Relaxed structures from a DFT study of interstitial Fe in SiC (P63mc)

They can include metastable forms and reference structures, such as a clean host or a free molecule. Learned potentials proposed many of the starting structures, and made any amorphous part.

A periodic cell (C200FeSi200, net moment 2 μB), relaxed in r2SCAN:
401
Lattice="15.3894 0 0 -7.6947 13.3276 0 0 0 20.1543" pbc="T T T"
Si 0 0 0
Si 3.077 0 0
Si 6.155 0 -0.001
Si 9.233 0 -0.001
Si 12.311 0 -0.001
Si -1.539 2.666 -0.001
Si 1.538 2.666 0
Si 4.616 2.666 -0.001
Si -3.078 5.332 -0.001
Si 0 5.332 0
Si 3.077 5.332 0
Si 6.155 5.332 -0.001
Si -4.617 7.997 -0.001
Si -1.539 7.997 0
Si 1.538 7.997 0
Si 4.615 7.997 0
Si 7.694 7.997 -0.001
Si -6.156 10.663 0
Si -3.078 10.662 0
Si 0 10.662 0
Si 3.077 10.662 0
Si 6.155 10.662 0
C 0 0 1.888
C 3.077 0 1.888
C 6.155 0 1.888
C 9.233 0 1.888
C 12.311 0 1.888
C -1.539 2.666 1.888
C 1.538 2.666 1.889
C 4.615 2.666 1.888
C 7.694 2.666 1.887
C 10.772 2.666 1.887
C -3.078 5.332 1.888
C 0 5.332 1.889
C 3.077 5.332 1.889
C 6.154 5.332 1.888
C 9.233 5.332 1.887
C -4.617 7.998 1.888
C -1.539 7.997 1.889
C 1.538 7.997 1.889
C 4.616 7.997 1.889
C 7.694 7.998 1.888
C -6.156 10.663 1.888
C -3.078 10.662 1.889
C 0 10.662 1.889
C 3.077 10.662 1.889
C 6.155 10.662 1.889
Si 0 1.777 2.518
Si 3.077 1.777 2.518
Si 6.154 1.777 2.515
Si 9.233 1.777 2.515
Si 12.312 1.777 2.515
Si -1.539 4.443 2.517
Si 1.538 4.443 2.519
Si 4.616 4.443 2.517
Si 7.694 4.443 2.515
Si 10.773 4.443 2.515
Si -3.078 7.109 2.517
Si 0 7.109 2.519
Si 3.077 7.109 2.519
Si 6.155 7.109 2.517
Si 9.233 7.11 2.515
Si -4.617 9.775 2.518
Si -1.54 9.774 2.519
Si 1.538 9.774 2.519
Si 4.616 9.774 2.519
Si 7.694 9.775 2.518
Si -6.156 12.44 2.519
Si -3.079 12.439 2.518
Si -0.001 12.439 2.517
Si 3.078 12.439 2.517
Si 6.156 12.439 2.518
C 0.001 1.776 4.413
C 3.076 1.776 4.413
C 6.152 1.776 4.409
C 9.233 1.777 4.41
C 12.314 1.776 4.409
C -1.538 4.443 4.412
C 1.538 4.443 4.415
C 4.615 4.443 4.412
C 7.694 4.443 4.41
C 10.773 4.443 4.41
C -3.078 7.11 4.412
C 0 7.109 4.415
C 3.077 7.109 4.415
C 6.155 7.11 4.412
C 9.233 7.112 4.409
C -4.618 9.776 4.413
C -1.54 9.774 4.415
C 1.538 9.774 4.415
C 4.617 9.774 4.415
C 7.694 9.776 4.413
C -6.156 12.44 4.414
C -3.08 12.439 4.413
C -0.001 12.439 4.412
C 3.078 12.439 4.412
C 6.157 12.439 4.413
Si 0 0 5.037
Si 3.077 0 5.037
Si 6.153 -0.001 5.033
Si 9.233 -0.001 5.032
Si 12.313 -0.001 5.033
Si -1.537 2.665 5.033
Si 1.538 2.665 5.036
Si 4.614 2.665 5.033
Si 7.69 2.664 5.026
Si 10.776 2.664 5.026
Si -3.077 5.332 5.032
Si 0 5.331 5.037
Si 3.077 5.331 5.037
Si 6.154 5.332 5.032
Si 9.233 5.336 5.026
Si -4.617 8 5.033
Si -1.539 7.997 5.037
Si 1.538 7.997 5.038
Si 4.616 7.997 5.037
Si 7.694 8 5.033
Si -6.156 10.663 5.037
Si -3.079 10.663 5.036
Si -0.001 10.662 5.037
Si 3.078 10.662 5.037
Si 6.156 10.663 5.036
C 0 0 6.926
C 3.077 0 6.926
C -1.536 2.664 6.921
C 1.538 2.665 6.925
C 4.612 2.664 6.921
C 7.688 2.662 6.913
C 10.779 2.662 6.913
C -3.076 5.333 6.92
C 0 5.331 6.927
C 3.077 5.331 6.927
C 6.153 5.333 6.92
C 9.233 5.339 6.913
C -4.617 8.001 6.921
C -1.539 7.998 6.927
C 1.538 7.997 6.927
C 4.616 7.998 6.927
C 7.694 8.001 6.921
C -6.156 10.664 6.926
C -3.079 10.663 6.925
C -0.001 10.662 6.927
C 3.078 10.662 6.927
C 6.156 10.663 6.925
C -1.543 13.326 6.921
C 1.538 13.326 6.92
C 4.62 13.326 6.921
Si 7.692 0.882 7.544
Si 10.775 0.882 7.544
Si 6.148 3.556 7.544
Si 9.233 3.554 7.515
Si 12.318 3.556 7.544
Si 7.69 6.226 7.544
Si 10.777 6.226 7.544
Si 1.538 0.889 7.558
Si 4.615 0.888 7.556
Si 13.852 0.888 7.556
Si 0.002 3.554 7.556
Si 3.075 3.554 7.556
Si -1.538 6.221 7.557
Si 1.538 6.22 7.558
Si 4.615 6.221 7.557
Si -3.078 8.888 7.556
Si 0 8.885 7.558
Si 3.077 8.885 7.558
Si 6.155 8.888 7.556
Si 9.233 8.887 7.556
Si -1.541 11.549 7.556
Si 1.538 11.549 7.557
Si 4.618 11.549 7.556
Si -4.618 11.551 7.558
Si 7.695 11.551 7.558
C 7.68 0.858 9.438
C 10.786 0.858 9.438
C 6.121 3.558 9.438
C 9.233 3.554 9.355
C 12.345 3.558 9.438
C 7.674 6.248 9.438
C 10.792 6.248 9.438
C 1.538 0.889 9.454
C 4.612 0.887 9.453
C 13.854 0.887 9.453
C 0.007 3.555 9.452
C 3.07 3.555 9.452
C -1.539 6.22 9.452
C 1.538 6.221 9.453
C 4.616 6.22 9.452
C -3.074 8.892 9.452
C 0 8.885 9.453
C 3.077 8.885 9.453
C 6.151 8.892 9.452
C 9.233 8.89 9.453
C -1.543 11.544 9.452
C 4.62 11.544 9.452
C -4.618 11.551 9.454
C 1.538 11.55 9.452
C 7.694 11.551 9.454
Si 0.002 -0.001 10.079
Si 3.075 -0.001 10.079
Si 9.233 -0.001 10.075
Si 7.58 2.6 10.058
Si 10.887 2.6 10.058
Si -1.519 2.662 10.082
Si 1.538 2.666 10.078
Si 4.596 2.662 10.082
Si -3.077 5.332 10.075
Si 0.001 5.332 10.077
Si 3.076 5.332 10.077
Si 6.154 5.332 10.075
Si 9.233 5.464 10.058
Si -4.61 8.017 10.082
Si -1.538 7.998 10.077
Si 1.538 7.997 10.077
Si 4.615 7.998 10.077
Si 7.687 8.017 10.082
Si -6.156 10.666 10.079
Si -3.079 10.663 10.078
Si -0.001 10.661 10.077
Si 3.078 10.661 10.077
Si 6.155 10.663 10.078
Si -1.553 13.312 10.082
Si 4.63 13.312 10.082
Fe 9.233 3.554 11.209
C 0.002 -0.001 11.969
C 3.075 -0.001 11.969
C 7.607 2.616 12.013
C 10.859 2.616 12.013
C -1.524 2.661 11.97
C 1.538 2.666 11.967
C 4.601 2.661 11.97
C -3.064 5.34 11.962
C 0.002 5.332 11.966
C 3.075 5.332 11.966
C 6.141 5.34 11.962
C 9.233 5.432 12.013
C -4.614 8.013 11.97
C -1.538 7.999 11.966
C 1.538 7.997 11.966
C 4.614 7.999 11.966
C 7.69 8.013 11.97
C -6.156 10.666 11.969
C -3.079 10.663 11.967
C -0.001 10.66 11.966
C 3.078 10.66 11.966
C 6.155 10.663 11.967
C -1.551 13.317 11.97
C 1.538 13.311 11.962
C 4.628 13.317 11.97
Si 9.233 1.726 12.632
Si 0.007 1.776 12.6
Si 3.07 1.776 12.6
Si 6.128 1.761 12.618
Si 12.339 1.761 12.618
Si -1.531 4.439 12.598
Si 1.538 4.443 12.597
Si 4.608 4.439 12.598
Si 7.65 4.469 12.632
Si 10.817 4.469 12.632
Si -3.078 7.118 12.598
Si 0 7.109 12.597
Si 3.077 7.109 12.597
Si 6.154 7.118 12.598
Si 9.233 7.14 12.618
Si -4.615 9.782 12.6
Si -1.54 9.774 12.597
Si 1.538 9.774 12.597
Si 4.617 9.774 12.597
Si 7.692 9.782 12.6
Si -6.156 12.44 12.6
Si -3.084 12.434 12.6
Si -0.008 12.434 12.598
Si 3.085 12.434 12.598
Si 6.161 12.434 12.6
C 0.003 1.776 14.496
C 3.074 1.776 14.496
C 6.139 1.768 14.508
C 9.233 1.774 14.508
C 12.327 1.768 14.508
C -1.539 4.441 14.495
C 1.538 4.443 14.493
C 4.616 4.441 14.495
C 7.691 4.445 14.508
C 10.775 4.445 14.508
C -3.079 7.11 14.495
C -0.001 7.108 14.493
C 3.077 7.108 14.493
C 6.156 7.11 14.495
C 9.233 7.127 14.508
C -4.617 9.778 14.496
C -1.54 9.774 14.493
C 1.538 9.774 14.493
C 4.617 9.774 14.493
C 7.693 9.778 14.496
C -6.156 12.44 14.495
C -3.081 12.437 14.496
C -0.002 12.44 14.495
C 3.079 12.44 14.495
C 6.158 12.437 14.496
Si 0.001 0 15.119
Si 3.076 0 15.119
Si -1.533 2.664 15.123
Si 1.538 2.666 15.118
Si 4.61 2.664 15.123
Si 7.685 2.661 15.116
Si 10.781 2.661 15.116
Si -3.074 5.334 15.124
Si 0 5.331 15.116
Si 3.077 5.331 15.116
Si 6.15 5.334 15.124
Si 9.233 5.342 15.116
Si -4.616 8.004 15.123
Si -1.539 7.998 15.116
Si 1.538 7.997 15.115
Si 4.616 7.998 15.116
Si 7.693 8.004 15.123
Si -6.156 10.664 15.119
Si -3.079 10.663 15.118
Si -0.001 10.662 15.116
Si 3.078 10.662 15.116
Si 6.156 10.663 15.118
Si -1.545 13.324 15.123
Si 1.538 13.322 15.124
Si 4.621 13.324 15.123
C 0 0 17.008
C 3.077 0 17.008
C -1.537 2.667 17.011
C 1.538 2.667 17.008
C 4.613 2.667 17.011
C 7.692 2.665 17.006
C 10.774 2.665 17.006
C -3.076 5.333 17.01
C 0 5.332 17.006
C 3.077 5.332 17.006
C 6.153 5.333 17.01
C 9.233 5.333 17.006
C -4.615 7.999 17.011
C -1.539 7.997 17.006
C 1.538 7.997 17.005
C 4.616 7.997 17.006
C 7.692 7.999 17.011
C -6.156 10.663 17.008
C -3.078 10.662 17.008
C 0 10.662 17.006
C 3.077 10.662 17.006
C 6.155 10.662 17.008
C -1.54 13.325 17.011
C 1.538 13.326 17.01
C 4.617 13.325 17.011
Si 1.538 0.889 17.637
Si 4.616 0.889 17.638
Si 7.693 0.888 17.637
Si 10.773 0.888 17.637
Si 13.851 0.889 17.638
Si 0.001 3.555 17.638
Si 3.076 3.555 17.638
Si 6.154 3.554 17.637
Si 9.233 3.554 17.633
Si 12.312 3.554 17.637
Si -1.538 6.221 17.638
Si 1.538 6.22 17.636
Si 4.615 6.221 17.638
Si 7.694 6.221 17.637
Si 10.772 6.221 17.637
Si -3.077 8.886 17.638
Si 0 8.885 17.636
Si 3.077 8.885 17.636
Si 6.154 8.886 17.638
Si 9.233 8.886 17.638
Si -1.539 11.549 17.638
Si 1.538 11.549 17.638
Si 4.616 11.549 17.638
Si -4.617 11.551 17.637
Si 7.694 11.551 17.637
C 1.538 0.889 19.532
C 4.616 0.889 19.532
C 7.694 0.888 19.532
C 10.772 0.888 19.532
C 13.85 0.889 19.532
C 0 3.555 19.533
C 3.077 3.555 19.533
C 6.155 3.555 19.532
C 9.233 3.554 19.529
C 12.311 3.555 19.532
C -1.538 6.221 19.532
C 1.538 6.22 19.531
C 4.615 6.221 19.532
C 7.694 6.22 19.532
C 10.772 6.22 19.532
C -3.077 8.886 19.533
C 0 8.885 19.531
C 3.077 8.885 19.531
C 6.154 8.886 19.533
C 9.233 8.886 19.532
C -1.539 11.55 19.533
C 1.538 11.55 19.532
C 4.616 11.55 19.533
C -4.617 11.551 19.532
C 7.694 11.551 19.532
Si 7.694 2.666 20.152
Si 10.772 2.666 20.152
Si 9.233 5.331 20.152
